Relaxed structures: amorphous SiO2/HfO2 with an oxide layer of 75% Pr and 25% Ta

Each slab has the added oxide between SiO2 below and HfO2 above. Learned potentials melted, quenched and relaxed it. DFT then relaxed only its middle, for up to 12 steps.

A slab (Hf24O110Pr6Si24Ta2), relaxed in r2SCAN:
166
Lattice="10.5 0 0 0 10.5 0 0 0 30" pbc="T T F"
O 1.223 1.496 5.527
O 0.797 4.043 5.52
O 8.543 4.627 5.496
O 10.306 6.548 5.518
O 3.434 2.932 5.812
O 5.775 4.204 5.757
O 0.224 9.252 5.856
Si 10.056 5 6.001
Si 1.808 2.898 6.136
Si 1.114 0.074 6.309
Si 7.151 4.893 6.32
O 2.092 7.518 6.348
O 6.842 6.506 6.352
Si 0.482 7.724 6.4
O 2.669 10.062 6.362
Si 4.738 3.371 6.714
O 4.549 8.046 6.658
Si 3.081 8.616 6.996
Si 5.918 7.465 7.289
O 5.706 2.26 7.485
O 10.038 4.964 7.632
O 0.391 0.531 7.677
O 1.788 3.089 7.774
O 7.397 4.171 7.767
O 6.677 8.809 7.771
O 8.363 1.619 7.862
O 4.088 4.281 7.911
O 0.072 7.45 7.976
Si 7.131 2.637 8.252
Si 9.507 0.617 8.484
Si 2.647 4.184 8.646
O 1.87 5.605 8.636
O 5.611 6.534 8.582
O 2.691 8.867 8.561
O 8.942 9.605 8.589
Si 0.286 5.98 8.656
Si 7.537 9.067 9.117
O 7.085 2.689 9.878
O 9.88 0.943 10.03
O 6.796 10.282 9.958
O 4.598 1.404 10.097
O 2.857 3.546 10.099
Si 6.232 6.552 10.089
O 7.38 7.735 10.053
Si 2.785 9.143 10.121
O 10.457 6.332 10.242
O 1.892 10.442 10.502
O 6.994 5.217 10.596
O 4.328 9.364 10.553
Si 5.362 0.107 10.722
O 2.137 7.824 10.79
Si 3.863 2.587 10.964
Si 0.373 0.066 11.061
Si 6.678 3.704 11.104
O 4.93 6.727 11.055
O 10.311 8.982 11.069
Si 0.585 7.534 11.212
O 5.081 3.614 11.414
O 3.072 2.034 12.206
O 5.788 0.329 12.254
O 0.079 0.839 12.397
O 7.432 3.211 12.445
Pr 8.226 0.927 12.517
Si 4.228 6.518 12.485
O 2.913 5.612 12.755
O 0.698 7.139 12.782
O 3.67 7.909 13.186
O 6.666 8.369 13.383
O 5.454 5.935 13.468
Pr 2.342 3.454 13.79
Si 6.493 7.026 14.221
Ta 2.017 7.058 14.247
Pr 5.013 9.719 14.197
O 9.025 10.361 14.306
O 6.793 1.268 14.663
Pr 6.159 3.671 14.66
O 7.697 6.095 14.709
O 4.181 2.902 14.813
O 0.293 3.37 14.908
O 2.789 5.645 15.3
O 0.56 7.143 15.426
O 5.618 7.566 15.517
O 2.96 8.225 15.578
Si 9.777 0.035 15.67
O 0.816 10.283 15.868
O 9.319 1.605 16.301
Si 10.252 3.024 16.339
Ta 7.158 0.924 16.445
Pr 9.167 6.514 16.37
Hf 4.141 6.615 16.469
O 5.414 5.052 16.592
O 5.728 10.188 16.61
O 8.685 9.763 16.701
O 9.129 4.12 16.884
O 6.53 2.577 17.018
O 0.922 2.978 17.493
Pr 1.836 9.142 17.55
O 4.141 7.937 18.075
O 10.234 7.851 18.177
O 3.492 5.506 18.299
Hf 5.485 4.267 18.406
O 7.372 5.625 18.434
O 3.657 0.048 18.517
O 7.285 0.361 18.538
O 7.153 8.276 18.491
O 0.116 0.006 18.576
Hf 5.442 9.491 18.646
O 0.187 5.231 18.716
Hf 2.002 4.111 18.811
Hf 8.934 9.341 18.779
O 3.974 3.011 18.918
Hf 8.788 4.251 18.934
O 6.901 3.3 19.523
O 9.239 2.503 19.771
O 1.928 7.843 19.783
Hf 3.533 1.323 20.011
Hf 0.198 6.819 20.003
Hf 3.684 6.856 19.962
Hf 7.121 6.912 20.038
Hf 0.29 1.213 20.086
Hf 7.379 1.509 20.14
O 1.781 2.59 20.071
O 5.395 5.478 20.265
O 8.94 7.933 20.331
O 5.355 8.108 20.288
O 5.474 0.466 20.4
O 2.04 5.371 20.517
O 1.97 0.132 20.61
O 8.929 0.113 20.561
O 8.896 5.41 20.574
O 0.189 1.335 22.18
O 3.695 1.331 22.175
O 7.2 1.331 22.175
O 0.198 6.587 22.189
O 3.704 6.586 22.181
O 7.199 6.584 22.184
O 0.196 4.061 22.378
O 3.699 4.058 22.366
O 7.198 4.056 22.375
O 0.194 9.306 22.381
O 3.695 9.306 22.374
O 7.198 9.303 22.377
Hf 1.949 5.176 22.665
Hf 5.449 5.175 22.663
Hf 8.946 5.176 22.671
Hf 1.945 10.423 22.664
Hf 5.447 10.42 22.658
Hf 8.944 10.423 22.665
Hf 0.195 2.588 23.765
Hf 3.697 2.588 23.757
Hf 7.196 2.583 23.762
Hf 0.196 7.839 23.775
Hf 3.697 7.837 23.768
Hf 7.196 7.836 23.771
O 1.944 1.296 24.132
O 5.447 1.292 24.127
O 8.942 1.293 24.138
O 1.955 6.545 24.14
O 5.448 6.542 24.141
O 8.945 6.544 24.146
O 1.95 3.736 24.187
O 5.444 3.734 24.188
O 8.944 3.735 24.195
O 1.946 8.988 24.195
O 5.446 8.986 24.191
O 8.944 8.987 24.199

A slab (Hf24O110Pr6Si24Ta2), relaxed in r2SCAN:
166
Lattice="10.5 0 0 0 10.5 0 0 0 30" pbc="T T F"
O 4.267 8.167 5.444
O 5.078 5.465 5.497
O 4.216 2.88 5.572
O 3.462 0.288 5.687
O 9.48 2.924 5.884
O 6.843 3.628 5.936
O 1.594 2.156 5.966
Si 5.203 6.975 6.123
O 1.657 8.867 6.083
Si 3.172 1.799 6.243
Si 5.261 3.991 6.197
O 6.788 7.422 6.225
Si 3.259 9.254 6.194
O 10.28 0.239 6.319
O 8.656 5.58 6.406
Si 0.085 1.847 6.515
Si 8.335 3.964 6.511
O 9.494 8.159 6.455
Si 0.212 9.227 6.806
Si 8.275 7.118 6.887
O 4.516 6.729 7.563
O 4.916 3.97 7.809
O 3.715 9.208 7.764
O 3.427 1.845 7.854
O 0.013 2.103 8.117
O 8.313 3.641 8.091
O 0.502 9.185 8.425
O 8.092 7.309 8.507
Si 3.869 7.798 8.562
Si 4.4 2.756 8.783
Si 9.313 2.744 8.985
O 2.362 7.375 8.99
O 5.733 1.923 9.178
O 8.381 1.562 9.599
Si 1.121 8.238 9.561
O 10.425 7.232 9.975
Si 8.793 7.332 9.969
O 4.667 7.955 9.951
O 3.686 3.306 10.133
O 10.018 3.686 10.066
Si 6.889 1.554 10.248
O 8.431 8.775 10.579
O 1.653 9.247 10.722
O 6.551 0.09 10.842
O 8.189 6.166 10.906
O 2.709 1.213 11.246
O 6.936 2.633 11.466
Si 2.989 2.793 11.512
Si 10.494 3.75 11.598
Si 4.595 8.15 11.559
Si 7.359 9.363 11.609
O 1.547 3.451 11.749
Si 2.47 10.202 11.73
O 6.148 8.305 11.998
O 3.977 9.627 11.969
O 10.213 5.189 12.211
O 3.589 7.066 12.255
O 9.541 2.653 12.389
Si 8.716 5.816 12.424
Si 7.896 2.961 12.746
O 3.846 3.126 12.847
O 7.997 9.99 12.915
O 7.832 4.559 13.025
O 1.672 10.222 13.14
O 8.769 7.039 13.397
Si 2.856 6.849 13.753
O 7.671 1.959 13.944
Pr 5.877 0.175 13.983
Pr 9.839 0.742 14.162
Si 4.101 3.902 14.31
O 3.676 5.521 14.304
O 1.377 6.531 14.282
O 3.137 8.339 14.422
O 5.619 3.798 14.709
Si 2.169 9.63 14.667
O 5.946 8.565 14.816
O 2.995 0.344 15.315
Pr 9.765 7.521 15.347
O 0.705 9.375 15.271
O 3.114 3.288 15.468
O 8.486 10.244 15.663
O 0.472 1.778 15.881
O 5.874 1.062 15.998
Pr 7.033 4.578 16.322
O 7.652 6.841 16.32
Ta 5.976 7.913 16.514
Hf 2.244 1.771 16.641
Pr 2.374 5.442 16.671
O 8.166 2.504 16.788
Ta 7.468 0.729 16.884
O 0.114 5.995 16.918
O 5.134 6.111 16.857
O 4.369 8.909 17.072
O 6.828 9.409 17.475
O 1.628 3.45 17.699
Pr 10.048 2.617 18.259
O 1.059 0.579 18.373
O 3.628 1.135 18.434
O 3.144 6.929 18.444
O 8.774 0.555 18.56
O 6.235 1.094 18.605
O 6.202 4.21 18.553
O 8.82 4.634 18.559
O 0.798 7.982 18.706
Hf 5.028 9.786 18.679
O 3.7 4.243 18.783
Hf 9.979 6.312 18.826
O 8.789 7.966 18.775
O 5.794 7.777 18.893
Hf 4.902 5.963 19.006
Hf 10.221 9.606 19.148
Hf 4.982 2.641 19.162
O 1.079 5.748 19.957
Hf 2.244 0.812 20.096
Hf 2.309 7.719 20.069
Hf 2.267 4.171 20.243
Hf 7.628 4.345 20.214
Hf 7.383 7.872 20.248
O 3.612 9.451 20.211
Hf 7.575 0.886 20.273
O 1.158 2.535 20.25
O 6.404 5.989 20.448
O 6.391 9.699 20.361
O 6.359 2.627 20.599
O 8.88 2.578 20.552
O 1.113 9.667 20.574
O 3.677 2.481 20.701
O 3.628 6.077 20.721
O 8.912 6.105 20.681
O 8.912 9.649 20.725
O 2.522 0.818 22.321
O 7.772 0.815 22.322
O 2.522 4.316 22.323
O 7.769 4.317 22.323
O 2.522 7.817 22.32
O 7.772 7.813 22.321
O 5.049 0.817 22.522
O 10.302 0.814 22.521
O 5.05 4.319 22.521
O 10.3 4.311 22.522
O 5.051 7.817 22.52
O 10.3 7.814 22.519
Hf 3.939 2.568 22.806
Hf 9.189 2.562 22.807
Hf 3.938 6.069 22.806
Hf 9.189 6.063 22.806
Hf 3.939 9.566 22.806
Hf 9.19 9.565 22.806
Hf 1.278 0.812 23.909
Hf 6.524 0.815 23.909
Hf 1.275 4.311 23.909
Hf 6.524 4.317 23.91
Hf 1.274 7.813 23.907
Hf 6.527 7.815 23.908
O 0.132 2.562 24.334
O 2.573 2.564 24.279
O 5.379 2.569 24.334
O 7.82 2.564 24.278
O 0.132 6.063 24.331
O 2.573 6.067 24.28
O 5.382 6.069 24.333
O 7.823 6.068 24.28
O 0.132 9.563 24.333
O 2.573 9.564 24.279
O 5.381 9.565 24.333
O 7.822 9.568 24.278

A slab (Hf24O110Pr6Si24Ta2), relaxed in r2SCAN:
166
Lattice="10.5 0 0 0 10.5 0 0 0 30" pbc="T T F"
O 6.141 0.869 5.435
O 5.346 5.989 5.613
O 4.824 8.987 5.556
O 8.602 1.873 5.722
O 6.362 3.542 5.661
O 3.577 0.885 6.055
Si 7.016 2.098 6.062
Si 4.957 0.007 6.163
O 0.947 1.643 6.196
O 10.083 3.88 6.184
O 9.335 6.486 6.246
Si 5.143 7.518 6.223
O 1.465 5.712 6.289
Si 9.977 2.309 6.53
Si 5.979 4.816 6.591
Si 10.425 5.354 6.741
O 6.708 7.78 6.703
O 1.809 9.721 6.847
Si 2.174 0.802 6.876
Si 7.979 6.825 7.121
O 3.753 7.246 7.086
O 7.331 5.355 7.31
Si 2.366 6.455 7.44
O 6.782 2.084 7.674
O 5.356 10.391 7.76
O 5.014 4.557 7.872
O 1.222 7.476 7.985
O 9.706 1.882 8.077
Si 1.21 9.049 8.195
O 10.347 5.186 8.356
O 8.545 7.534 8.441
Si 6.513 0.741 8.531
O 2.41 1.189 8.472
O 10.334 9.829 8.47
O 2.702 5.34 8.567
O 7.905 10.429 8.55
Si 9.359 0.531 8.911
Si 4.13 4.897 9.188
O 2.083 9.395 9.582
Si 9.668 4.551 9.742
Si 2.5 0.457 9.879
O 8.431 3.48 9.896
O 6.546 1.435 10.029
O 4.115 3.56 10.094
O 4.62 6.123 10.134
Si 8.829 7.472 10.072
O 9.19 1.035 10.434
O 3.946 0.364 10.537
O 9.079 5.873 10.508
O 10.141 8.237 10.535
O 0.444 3.87 10.55
Si 7.93 2.106 10.713
O 1.431 1.21 10.834
O 7.483 8.09 10.801
Si 1.068 2.666 11.509
Si 4.054 3.375 11.707
Si 4.37 6.333 11.733
Si 4.604 0.482 12.027
O 2.486 3.25 12.07
Si 6.617 8.469 12.127
Pr 1.214 8.562 12.105
O 5.831 9.926 12.059
O 4.867 2.088 12.239
O 7.764 2.235 12.271
O 2.947 6.822 12.262
O 5.514 7.294 12.315
O 4.569 4.783 12.4
O 0.061 2.559 12.721
O 3.395 0.078 13.063
O 10.386 7.12 13.275
Pr 10.043 4.846 13.397
O 7.545 8.517 13.425
O 10.322 9.829 13.51
O 7.819 4.876 13.82
Pr 9.002 1.306 13.974
Hf 9.266 8.407 14.361
Si 3.182 0.455 14.694
O 1.437 4.478 14.672
Pr 3.573 5.428 14.749
O 1.894 1.382 14.998
Si 7.186 4.316 15.147
O 4.52 1.21 15.172
O 2.917 9.494 15.338
O 7.317 2.708 15.458
O 9.933 2.807 15.524
O 5.644 4.567 15.624
O 8.664 9.959 15.731
O 2.153 6.834 15.859
O 4.763 7.33 15.901
O 9.564 7.279 15.983
Hf 1.49 3.033 16.051
O 3.42 3.552 16.322
O 7.993 5.017 16.437
Hf 5.258 2.371 16.62
Ta 3.321 8.291 16.793
O 6.383 0.554 16.95
Hf 0.565 6.651 16.981
Hf 8.847 3.338 17.175
O 0.368 4.598 17.238
Ta 7.865 10.157 17.417
Pr 6.107 6.25 17.492
O 1.468 8.272 17.837
O 8.839 1.355 17.935
O 4.055 9.537 17.923
O 6.858 3.035 18.027
O 7.278 8.343 17.988
O 0.894 2.418 18.146
O 3.876 6.889 18.179
O 4.254 1.998 18.338
O 9.567 9.609 18.826
O 0.308 6.301 19.049
Hf 0.07 0.904 19.209
O 9.11 3.812 19.167
Hf 0.582 4.344 19.289
O 5.188 4.915 19.415
O 7.141 0.072 19.553
Hf 7.521 2.153 19.707
O 2.556 4.77 19.805
Hf 0.576 8.283 19.786
O 1.479 10.137 19.787
Pr 3.759 0.02 19.931
Hf 4.03 3.271 19.86
Hf 3.939 6.383 20.009
Hf 7.533 8.656 20.03
O 5.79 7.58 20.388
O 9.368 1.692 20.539
O 2.512 2.066 20.5
O 5.683 2.186 20.545
O 2.345 7.548 20.528
O 9.206 7.686 20.524
O 0.543 3.586 22.139
O 4.037 3.588 22.137
O 7.545 3.585 22.136
O 0.542 8.835 22.134
O 4.037 8.838 22.134
O 7.545 8.836 22.131
O 0.546 1.059 22.329
O 4.045 1.063 22.328
O 7.546 1.061 22.33
O 0.548 6.308 22.33
O 4.045 6.311 22.329
O 7.547 6.309 22.324
Hf 2.295 2.18 22.622
Hf 5.796 2.178 22.62
Hf 9.297 2.177 22.622
Hf 2.295 7.429 22.62
Hf 5.797 7.427 22.615
Hf 9.298 7.426 22.617
Hf 0.546 4.842 23.723
Hf 4.045 4.845 23.72
Hf 7.547 4.844 23.717
Hf 0.545 10.091 23.719
Hf 4.045 10.094 23.718
Hf 7.546 10.09 23.717
O 2.296 0.744 24.148
O 5.795 0.742 24.147
O 9.296 0.74 24.148
O 9.296 3.55 24.092
O 2.294 3.552 24.093
O 5.795 3.553 24.088
O 5.798 5.993 24.144
O 9.295 5.993 24.146
O 2.293 8.802 24.09
O 5.795 8.801 24.083
O 9.295 8.799 24.086
O 2.298 5.995 24.15

A slab (Hf24O110Pr6Si24Ta2), relaxed in r2SCAN:
166
Lattice="10.5 0 0 0 10.5 0 0 0 30" pbc="T T F"
O 1.266 4.502 5.482
O 0.423 7.21 5.591
O 9.204 5.132 5.659
O 2.024 1.841 5.808
O 6.231 4.824 5.847
O 7.524 7.031 5.916
O 1.295 9.807 5.876
Si 0.225 5.643 6.047
O 9.134 9.117 6.03
O 6.347 9.361 5.997
O 3.734 3.728 6.191
Si 2.143 3.384 6.311
Si 7.704 5.474 6.254
Si 0.193 8.676 6.316
O 3.873 10.435 6.399
Si 2.305 0.413 6.541
Si 7.675 8.526 6.478
Si 4.957 4.532 6.876
Si 5.14 9.681 7.072
O 4.251 5.845 7.514
O 0.579 5.734 7.641
O 7.866 5.01 7.802
O 4.654 8.32 7.812
O 1.551 3.405 7.853
O 0.396 8.59 7.907
O 2.048 0.667 8.125
O 5.615 3.677 8.093
O 7.579 8.41 8.103
O 5.914 10.472 8.274
O 7.849 2.363 8.542
Si 7.139 3.821 8.622
Si 4.088 7.032 8.602
Si 1.022 4.642 8.765
O 2.556 7.418 8.952
Si 7.001 9.549 9.097
O 10.323 1.331 9.188
Si 1.189 8.236 9.255
Si 1.298 0.714 9.537
Si 8.773 1.487 9.582
O 8.229 10.473 9.581
O 10.164 4.6 9.718
O 2.168 4.888 9.83
O 4.803 6.696 10.002
O 1.26 9.63 10.09
O 7.058 4.285 10.19
O 0.158 7.339 10.221
O 6.404 8.928 10.432
O 2.087 1.63 10.536
Si 10.169 5.857 10.741
O 8.674 2.098 11.083
O 8.683 6.039 11.33
Si 7.421 5.003 11.587
Si 4.885 6.785 11.607
Pr 2.242 3.471 11.674
O 0.667 5.603 12.002
Si 6.282 9.233 12.047
O 6.215 5.993 12.089
O 3.642 5.954 12.285
O 4.976 8.225 12.329
O 5.901 0.231 12.426
O 10.33 0.44 12.4
Si 9.609 1.899 12.399
O 0.215 3.013 12.631
Pr 9.862 8.829 12.592
O 7.652 8.726 12.74
O 7.596 4.127 12.915
O 2.996 1.625 13.302
Si 0.85 5.993 13.552
O 8.575 1.72 13.735
O 4.588 3.973 13.723
Si 3.705 5.307 13.804
O 1.247 7.543 13.755
Pr 5.314 1.611 14.055
O 2.088 5.017 14.06
O 9.939 5.833 14.323
Ta 2.048 1.257 14.829
Pr 6.641 5.033 14.756
O 4.329 6.303 14.897
Si 9.315 1.022 14.97
O 9.509 9.89 14.971
O 2.173 9.985 15.17
O 0.23 1.726 15.363
O 5.249 10.295 15.56
Pr 2.632 7.831 15.711
O 3.261 2.032 15.952
O 6.203 3.049 16.039
O 8.743 4.109 16.226
O 8.355 1.087 16.325
Hf 9.745 5.849 16.277
O 7.813 6.54 16.462
O 1.174 6.066 16.779
Si 5.657 9.516 16.86
O 10.348 8.053 16.974
O 7.183 8.953 16.979
Hf 9.079 9.553 16.962
Hf 7.759 2.795 17.238
O 4.743 8.162 17.184
Pr 4.188 2.094 18.054
O 5.504 0.037 18.174
O 9.871 0.336 18.347
O 2.526 8.389 18.308
O 2.069 3.334 18.387
O 5.674 5.853 18.431
Hf 7.517 6.962 18.383
O 2.258 0.709 18.535
O 9.474 5.946 18.481
Hf 0.901 7.099 18.597
O 9.36 3.084 18.734
O 6.53 3.133 18.842
O 2.742 6.025 18.753
Hf 0.672 2.005 18.942
Ta 4.239 7.308 18.952
O 8.685 8.516 18.978
O 6.14 8.067 19.462
O 4.153 3.445 20.044
Hf 2.443 4.46 20.04
Hf 5.816 4.572 20.032
Hf 9.583 4.611 20.048
O 0.666 8.652 20.026
Hf 2.37 9.848 19.956
Hf 9.501 9.886 20.107
Hf 5.81 9.951 20.12
O 4.005 8.633 20.306
O 7.695 5.583 20.366
O 0.698 5.887 20.407
O 7.646 0.31 20.522
O 4.191 0.618 20.533
O 0.701 3.348 20.49
O 0.662 0.681 20.579
O 4.306 5.982 20.593
O 2.433 4.683 22.195
O 5.937 4.674 22.198
O 9.433 4.678 22.195
O 2.428 9.929 22.194
O 5.935 9.925 22.2
O 9.425 9.928 22.198
O 5.934 1.95 22.403
O 2.434 1.953 22.396
O 9.431 1.953 22.398
O 2.431 7.205 22.38
O 5.93 7.199 22.388
O 9.429 7.202 22.384
Hf 0.68 0.839 22.684
Hf 4.181 0.839 22.69
Hf 7.682 0.836 22.691
Hf 0.68 6.088 22.673
Hf 4.179 6.086 22.678
Hf 7.681 6.083 22.678
Hf 2.434 3.424 23.78
Hf 5.935 3.421 23.785
Hf 9.435 3.424 23.782
Hf 2.43 8.669 23.774
Hf 5.932 8.666 23.778
Hf 9.43 8.667 23.777
O 0.682 4.713 24.146
O 0.676 9.958 24.149
O 0.685 2.273 24.211
O 4.183 2.272 24.217
O 7.685 2.271 24.219
O 4.181 4.712 24.15
O 7.685 4.711 24.153
O 0.681 7.517 24.2
O 4.178 7.517 24.204
O 7.68 7.515 24.205
O 4.176 9.957 24.152
O 7.679 9.955 24.158

A slab (Hf24O110Pr6Si24Ta2), relaxed in r2SCAN:
166
Lattice="10.5 0 0 0 10.5 0 0 0 30" pbc="T T F"
O 4.432 2.27 5.411
O 1.666 3.479 5.528
O 6.175 0.134 5.696
O 7.003 2.709 5.829
O 9.395 3.806 5.755
Si 5.783 1.675 6.138
Si 3.135 2.977 6.144
O 8.606 9.774 6.08
O 7.207 5.324 6.371
O 6.801 7.912 6.353
O 0.163 8.031 6.402
Si 0.353 3.848 6.479
Si 7.929 3.869 6.481
Si 7.053 9.508 6.522
O 0.58 0.2 6.636
O 3.737 4.37 6.709
Si 10.016 9.482 6.819
O 2.503 6.864 6.855
O 2.725 1.775 7.149
O 0.433 5.36 7.096
Si 6.63 6.561 7.258
Si 0.928 6.899 7.309
Si 3.577 5.791 7.455
O 5.041 6.431 7.546
Si 1.262 1.297 7.639
O 0.365 2.667 7.626
O 5.627 1.62 7.772
O 8.175 3.65 8.068
O 6.676 9.743 8.095
O 9.646 9.429 8.387
O 7.392 6.573 8.702
Si 6.426 0.661 8.83
O 2.892 5.455 8.886
O 0.65 7.372 8.864
O 1.536 0.612 9.068
O 7.923 1.244 9.093
Si 8.117 2.822 9.451
Si 10.307 8.536 9.603
O 3.665 2.885 9.929
O 5.292 0.648 9.998
O 9.505 3.146 10.121
Si 2.857 4.317 10.096
Si 7.628 7.272 10.207
O 9.24 7.641 10.383
O 1.34 3.937 10.505
O 6.976 8.756 10.496
Si 1.439 0.438 10.633
O 6.999 3.042 10.632
O 0.659 9.47 10.742
Si 4.228 1.591 10.786
O 2.949 0.639 11.22
Si 0.134 3.152 11.226
O 0.523 1.542 11.389
O 3.436 5.006 11.411
O 7.344 6.295 11.427
O 7.349 0.629 11.799
Si 6.743 2.117 11.973
Si 7.121 9.494 11.977
O 5.093 2.104 12.098
O 10.042 3.882 12.57
O 8.497 8.981 12.681
O 5.801 9.194 12.812
Si 3.331 5.079 13.001
Pr 8.771 6.6 13.21
O 7.582 2.739 13.251
O 2.931 6.654 13.251
O 0.47 7.362 13.549
O 4.783 4.938 13.617
Pr 10.456 9.775 13.684
O 2.3 3.993 13.775
O 0.344 1.898 13.932
Pr 5.101 7.604 14.18
Ta 9.167 3.101 14.263
Si 1.896 7.444 14.258
O 2.276 9.022 14.338
Si 1.509 2.79 14.683
O 7.106 6.72 14.732
O 8.705 4.722 14.998
O 2.721 1.883 15.203
O 9.263 8.439 15.238
O 5.757 1.5 15.259
Pr 4.636 3.395 15.314
O 2.28 6.8 15.711
O 8.811 1.988 15.794
O 0.53 3.421 15.833
O 4.794 9.081 15.982
O 0.362 10.279 15.973
O 5.099 5.805 16.168
Hf 7.122 5.635 16.406
Pr 2.769 10.341 16.35
Hf 6.948 1.591 16.723
O 7.634 10.092 16.728
O 6.594 3.641 16.786
Ta 9.438 9.331 16.833
Hf 3.391 6.086 17.193
O 3.437 3.996 17.4
Hf 10.267 2.336 17.54
O 7.175 7.438 17.474
Hf 5.93 9.058 17.571
O 5.446 0.572 17.895
O 1.551 1.619 18.026
O 10.073 7.907 17.986
O 4.309 7.619 18.052
O 9.903 0.318 18.209
O 8.165 5.37 18.279
O 8.228 2.061 18.49
O 1.716 6.095 18.504
O 2.144 9.459 18.588
O 10.358 3.762 18.921
Si 3.971 3.88 18.955
O 4.771 5.317 19.066
Hf 8.414 7.162 19.203
O 7.907 9.129 19.214
O 5.083 2.766 19.27
Hf 1.161 7.961 19.461
O 5.274 9.193 19.632
Hf 1.311 0.503 19.723
Pr 7.234 3.808 19.658
Hf 8.638 0.34 19.886
Hf 4.997 0.685 19.89
Hf 1.065 4.87 19.932
Hf 4.828 7.217 19.944
O 2.735 3.85 19.976
O 0.042 9.382 20.239
O 10.209 6.563 20.333
O 3.13 1.097 20.425
O 6.78 6.72 20.413
O 6.826 1.299 20.5
O 10.202 1.519 20.504
O 2.93 7.144 20.51
O 1.41 0.106 22.095
O 4.912 0.11 22.095
O 8.418 0.106 22.096
O 1.409 5.356 22.096
O 4.908 5.359 22.094
O 8.418 5.357 22.096
O 1.41 2.634 22.291
O 4.906 2.637 22.288
O 8.407 2.635 22.293
O 1.406 7.884 22.295
O 4.906 7.886 22.292
O 8.404 7.883 22.294
Hf 3.157 1.523 22.579
Hf 6.656 1.525 22.58
Hf 10.158 1.521 22.579
Hf 3.155 6.774 22.581
Hf 6.654 6.773 22.582
Hf 10.155 6.771 22.582
Hf 1.409 4.108 23.68
Hf 4.907 4.109 23.679
Hf 8.41 4.108 23.68
Hf 1.407 9.359 23.681
Hf 4.907 9.359 23.68
Hf 8.407 9.358 23.681
O 3.157 0.154 24.052
O 6.659 0.153 24.05
O 10.159 0.151 24.053
O 3.159 2.962 24.105
O 6.655 2.963 24.105
O 10.159 2.962 24.103
O 3.157 5.404 24.053
O 6.658 5.402 24.051
O 10.16 5.402 24.055
O 3.158 8.213 24.106
O 6.653 8.212 24.108
O 10.155 8.211 24.105
